Relaxed crystal structures

Li3Ca2Mg (R-3m), relaxed in r2SCAN+rVV10:
{"group": "R-3m", "cell": {"a": 6.151, "c": 15.317}, "sites": [["Ca", "6c", 0, 0, 0.3741], ["Mg", "3a", 0, 0, 0], ["Li", "9d", 0.5, 0, 0.5]]}

Li7Ca6 (R-3m), relaxed in r2SCAN+rVV10:
{"group": "R-3m", "cell": {"a": 6.347, "c": 35.062}, "sites": [["Li", "3a", 0, 0, 0], ["Li", "18h", 0.8321, 0.1679, 0.2598], ["Ca", "6c", 0, 0, 0.1673], ["Ca", "6c", 0, 0, 0.3458], ["Ca", "6c", 0, 0, 0.4495]]}

LiCa4 (R-3m), relaxed in r2SCAN+rVV10:
{"group": "R-3m", "cell": {"a": 3.894, "c": 44.989}, "sites": [["Li", "3a", 0, 0, 0], ["Ca", "6c", 0, 0, 0.2022], ["Ca", "6c", 0, 0, 0.3934]]}

LiCa4 (R-3m), relaxed in r2SCAN+rVV10:
{"group": "R-3m", "cell": {"a": 6.087, "c": 18.212}, "sites": [["Li", "3a", 0, 0, 0], ["Ca", "6c", 0, 0, 0.1843], ["Ca", "6c", 0, 0, 0.3925]]}

Ca5H (R-3m), relaxed in r2SCAN+rVV10:
{"group": "R-3m", "cell": {"a": 3.856, "c": 47.066}, "sites": [["H", "3a", 0, 0, 0], ["Ca", "6c", 0, 0, 0.0989], ["Ca", "6c", 0, 0, 0.3022], ["Ca", "3b", 0, 0, 0.5]]}

Ca3Mg2 (R-3m), relaxed in r2SCAN+rVV10:
{"group": "R-3m", "cell": {"a": 5.761, "c": 17.508}, "sites": [["Ca", "3a", 0, 0, 0], ["Ca", "6c", 0, 0, 0.2179], ["Mg", "6c", 0, 0, 0.4139]]}

Li2Ca3 (R-3m), relaxed in r2SCAN+rVV10:
{"group": "R-3m", "cell": {"a": 5.794, "c": 17.677}, "sites": [["Ca", "3a", 0, 0, 0], ["Ca", "6c", 0, 0, 0.222], ["Li", "6c", 0, 0, 0.4182]]}

Li2Ca5 (R-3m), relaxed in r2SCAN+rVV10:
{"group": "R-3m", "cell": {"a": 5.873, "c": 26.443}, "sites": [["Ca", "3a", 0, 0, 0], ["Ca", "6c", 0, 0, 0.1369], ["Ca", "6c", 0, 0, 0.2834], ["Li", "6c", 0, 0, 0.4288]]}

LiCa3 (R-3m), relaxed in r2SCAN+rVV10:
{"group": "R-3m", "cell": {"a": 6.035, "c": 28.724}, "sites": [["Li", "6c", 0, 0, 0.0478], ["Ca", "6c", 0, 0, 0.1618], ["Ca", "6c", 0, 0, 0.2974], ["Ca", "6c", 0, 0, 0.4327]]}

NaCa2 (R-3m), relaxed in PBE+D3:
{"group": "R-3m", "cell": {"a": 3.815, "c": 55.389}, "sites": [["Na", "6c", 0, 0, 0.307], ["Ca", "6c", 0, 0, 0.0816], ["Ca", "6c", 0, 0, 0.1952]]}

LiCa3Mg (R-3m), relaxed in r2SCAN+rVV10:
{"group": "R-3m", "cell": {"a": 5.779, "c": 35.231}, "sites": [["Mg", "6c", 0, 0, 0.0422], ["Ca", "6c", 0, 0, 0.1393], ["Ca", "6c", 0, 0, 0.2509], ["Ca", "6c", 0, 0, 0.3593], ["Li", "6c", 0, 0, 0.4583]]}

LiCa3Mg (R3m), relaxed in r2SCAN+rVV10:
{"group": "R3m", "cell": {"a": 5.793, "c": 17.467}, "sites": [["Ca", "3a", 0, 0, 0], ["Ca", "3a", 0, 0, 0.2177], ["Mg", "3a", 0, 0, 0.4159], ["Li", "3a", 0, 0, 0.5831], ["Ca", "3a", 0, 0, 0.7769]]}

Li2Ca3 (R-3m), relaxed in PBE+D3:
{"group": "R-3m", "cell": {"a": 5.655, "c": 17.25}, "sites": [["Ca", "3a", 0, 0, 0], ["Ca", "6c", 0, 0, 0.2221], ["Li", "6c", 0, 0, 0.4184]]}

Li4SrCa5 (R-3m), relaxed in PBE+D3:
{"group": "R-3m", "cell": {"a": 5.727, "c": 34.84}, "sites": [["Sr", "3a", 0, 0, 0], ["Ca", "6c", 0, 0, 0.1145], ["Li", "6c", 0, 0, 0.2126], ["Li", "6c", 0, 0, 0.2923], ["Ca", "6c", 0, 0, 0.3927], ["Ca", "3b", 0, 0, 0.5]]}
